Relaxed surfaces of LaPrRu2Ni8 (Pmm2)

Miller indices refer to the conventional cell with roughly a = 5.1 Å, b = 4.0 Å, c = 8.8 Å. A slab's termination, or an adsorbate's site, needn't be the most stable one. Unless it was free, the lattice is the bulk crystal's, which may come from another functional.

A (001) slab (2 La, 16 Ni, 2 Pr and 4 Ru atoms, net moment 13.6 μB), relaxed in r2SCAN with the first 12 atoms held:
24
Lattice="4.0462 0 0 0 5.0291 0 0 0 31.6551" pbc="T T F"
Ni 2.023 0 12.192
Pr 0 2.515 12.208
Ru 0 0 13.708
Ni 2.023 1.298 14.389
Ni 2.023 3.731 14.389
Ni 0 2.515 15.121
Ni 2.023 2.515 16.534
La 0 0 16.586
Ru 0 2.515 17.989
Ni 2.023 1.242 18.79
Ni 2.023 3.787 18.79
Ni 0 0 19.477
La 0 0 7.927
Ni 2.023 2.515 7.99
Ru 0 2.515 9.25
Ni 2.023 1.222 10.08
Ni 2.023 3.807 10.08
Ni 0 0 10.747
Ni 2.023 0 20.94
Pr 0 2.515 20.89
Ru 0 0 22.678
Ni 2.023 1.318 23.051
Ni 2.023 3.711 23.051
Ni 0 2.515 23.579

A (001) slab (2 La, 16 Ni, 2 Pr and 4 Ru atoms, net moment 13.4 μB), relaxed in r2SCAN with the first 12 atoms held:
24
Lattice="4.0462 0 0 0 5.0291 0 0 0 31.6387" pbc="T T F"
La 0 0 12.213
Ni 2.023 2.515 12.162
Ru 0 2.515 13.617
Ni 2.023 1.242 14.417
Ni 2.023 3.787 14.417
Ni 0 0 15.105
Ni 2.023 0 16.534
Pr 0 2.515 16.549
Ru 0 0 18.049
Ni 2.023 1.298 18.731
Ni 2.023 3.731 18.731
Ni 0 2.515 19.463
Pr 0 2.515 7.871
Ni 2.023 0 7.995
Ru 0 0 9.325
Ni 2.023 1.318 10.023
Ni 2.023 3.711 10.023
Ni 0 2.515 10.723
La 0 0 20.856
Ni 2.023 2.515 20.922
Ru 0 2.515 22.64
Ni 2.023 1.211 23.054
Ni 2.023 3.818 23.054
Ni 0 0 23.472

A (100) slab (3 La, 24 Ni, 3 Pr and 6 Ru atoms, net moment 19.7 μB), relaxed in r2SCAN with the first 14 atoms held:
36
Lattice="4.0462 0 0 0 8.7141 0 0 0 30.7832" pbc="T T F"
Ni 2.023 6.498 12.849
Ni 2.023 2.185 12.905
Ni 2.023 0.04 14.122
Ni 0 1.453 14.122
Pr 0 4.366 14.122
Ru 0 7.299 14.122
Ni 2.023 2.185 15.338
Ni 2.023 6.498 15.394
Ru 0 2.866 16.636
Ni 2.023 4.381 16.636
Ni 0 5.811 16.636
La 0 8.702 16.636
Ni 2.023 2.185 17.934
Ni 2.023 6.498 17.878
Ni 2.023 6.682 8.016
Pr 0 4.42 9.063
Ru 0 7.394 9.072
Ni 2.023 0.092 9.213
Ni 0 1.302 9.455
Ni 2.023 2.201 10.31
Ni 2.023 6.497 10.377
Ru 0 2.926 11.512
Ni 2.023 4.382 11.577
Ni 0 5.748 11.551
La 0 8.635 11.686
Pr 0 4.33 19.073
Ni 2.023 0.054 19.201
Ni 0 1.419 19.196
Ru 0 7.366 19.337
Ni 2.023 2.202 20.366
Ni 2.023 6.522 20.419
Ni 0 5.682 21.377
Ni 2.023 4.446 21.513
La 0 0.081 21.717
Ru 0 3.032 21.703
Ni 2.023 2.351 22.756
